Relaxed crystal structures

CsTlI3 (Pm-3m), relaxed in r2SCAN+rVV10:
{"group": "Pm-3m", "cell": {"a": 6.135}, "sites": [["Cs", "1a", 0, 0, 0], ["Tl", "1b", 0.5, 0.5, 0.5], ["I", "3c", 0, 0.5, 0.5]]}

CsI4 (I4/mmm), relaxed in r2SCAN+rVV10:
{"group": "I4/mmm", "cell": {"a": 8.962, "c": 12.802}, "sites": [["Cs", "4d", 0, 0.5, 0.25], ["I", "2a", 0, 0, 0], ["I", "2b", 0, 0, 0.5], ["I", "8h", 0.2334, 0.2334, 0], ["I", "4e", 0, 0, 0.2725]]}

CsTaI6 (R-3m), relaxed in r2SCAN+rVV10:
{"group": "R-3m", "cell": {"a": 7.858, "c": 21.311}, "sites": [["Cs", "3b", 0, 0, 0.5], ["Ta", "3a", 0, 0, 0], ["I", "18h", -0.165, 0.165, 0.0743]]}

CsHg2I5 (R3), relaxed in r2SCAN+rVV10:
{"group": "R3", "cell": {"a": 7.408, "c": 21.885}, "sites": [["Cs", "3a", 0, 0, 0.171], ["Hg", "3a", 0, 0, 0.394], ["Hg", "3a", 0, 0, 0.7159], ["I", "3a", 0, 0, 0.5166], ["I", "3a", 0, 0, 0.8399], ["I", "9b", 0.3056, -0.0103, -0.0032]]}

CsTl2I5 (R3), relaxed in r2SCAN+rVV10:
{"group": "R3", "cell": {"a": 7.988, "c": 20.869}, "sites": [["Cs", "3a", 0, 0, 0.1715], ["Tl", "3a", 0, 0, 0.3947], ["Tl", "3a", 0, 0, 0.6851], ["I", "3a", 0, 0, 0.5273], ["I", "3a", 0, 0, 0.8301], ["I", "9b", 0.2179, -0.0924, 0.0006]]}

CsCaI3 (Pm-3m), relaxed in r2SCAN+rVV10:
{"group": "Pm-3m", "cell": {"a": 6.109}, "sites": [["Cs", "1b", 0.5, 0.5, 0.5], ["Ca", "1a", 0, 0, 0], ["I", "3d", 0.5, 0, 0]]}
